Relaxed crystal structures

LiB3O5 (Pna21), relaxed in r2SCANh:
{"group": "Pna2_1", "cell": {"a": 8.362, "b": 7.329, "c": 5.177}, "sites": [["Li", "4a", 0.0823, 0.0686, 0], ["B", "4a", 0.0095, 0.6649, 0.1363], ["B", "4a", 0.1575, 0.7486, 0.7583], ["B", "4a", 0.1949, 0.4421, 0.9398], ["O", "4a", 0.0591, 0.7987, 0.9624], ["O", "4a", 0.0855, 0.5034, 0.1404], ["O", "4a", 0.1162, 0.2941, 0.7929], ["O", "4a", 0.16, 0.8731, 0.5627], ["O", "4a", 0.2404, 0.59, 0.759]]}

RbIn3O5 (Pnma), relaxed in r2SCANh:
{"group": "Pnma", "cell": {"a": 9.864, "b": 3.305, "c": 16.644}, "sites": [["Rb", "4c", 0.0347, 0.25, 0.1296], ["In", "4c", 0.1091, 0.25, 0.6604], ["In", "4c", 0.1865, 0.25, 0.3185], ["In", "4c", 0.3489, 0.25, 0.9879], ["O", "4c", 0.0232, 0.25, 0.4245], ["O", "4c", 0.222, 0.25, 0.8863], ["O", "4c", 0.2289, 0.25, 0.5546], ["O", "4c", 0.3033, 0.25, 0.2139], ["O", "4c", 0.4321, 0.25, 0.7731]]}

RbTl3O5 (Pnma), relaxed in r2SCANh:
{"group": "Pnma", "cell": {"a": 9.981, "b": 3.466, "c": 17.357}, "sites": [["Rb", "4c", 0.0317, 0.25, 0.1336], ["Tl", "4c", 0.1177, 0.25, 0.6591], ["Tl", "4c", 0.1821, 0.25, 0.3203], ["Tl", "4c", 0.3462, 0.25, 0.9882], ["O", "4c", 0.0242, 0.25, 0.4264], ["O", "4c", 0.2188, 0.25, 0.8853], ["O", "4c", 0.2393, 0.25, 0.5551], ["O", "4c", 0.2882, 0.25, 0.2111], ["O", "4c", 0.4401, 0.25, 0.7734]]}

Cs3IO5 (Cmcm), relaxed in r2SCANh:
{"group": "Cmcm", "cell": {"a": 9.681, "b": 8.823, "c": 9.284}, "sites": [["Cs", "4c", 0, 0.2021, 0.25], ["Cs", "8e", 0.2703, 0, 0], ["I", "4c", 0, 0.7415, 0.25], ["O", "4c", 0, 0.5352, 0.25], ["O", "8f", 0, 0.1672, 0.5735], ["O", "8g", 0.1914, 0.7473, 0.25]]}

Cs3IO5 (P4/nmm), relaxed in r2SCANh:
{"group": "P4/nmm", "origin": 2, "cell": {"a": 6.734, "c": 8.828}, "sites": [["Cs", "2a", 0.75, 0.25, 0], ["Cs", "2b", 0.75, 0.25, 0.5], ["Cs", "2c", 0.25, 0.25, 0.2147], ["I", "2c", 0.25, 0.25, 0.7355], ["O", "2c", 0.25, 0.25, 0.5319], ["O", "8j", 0.0601, 0.0601, 0.7782]]}
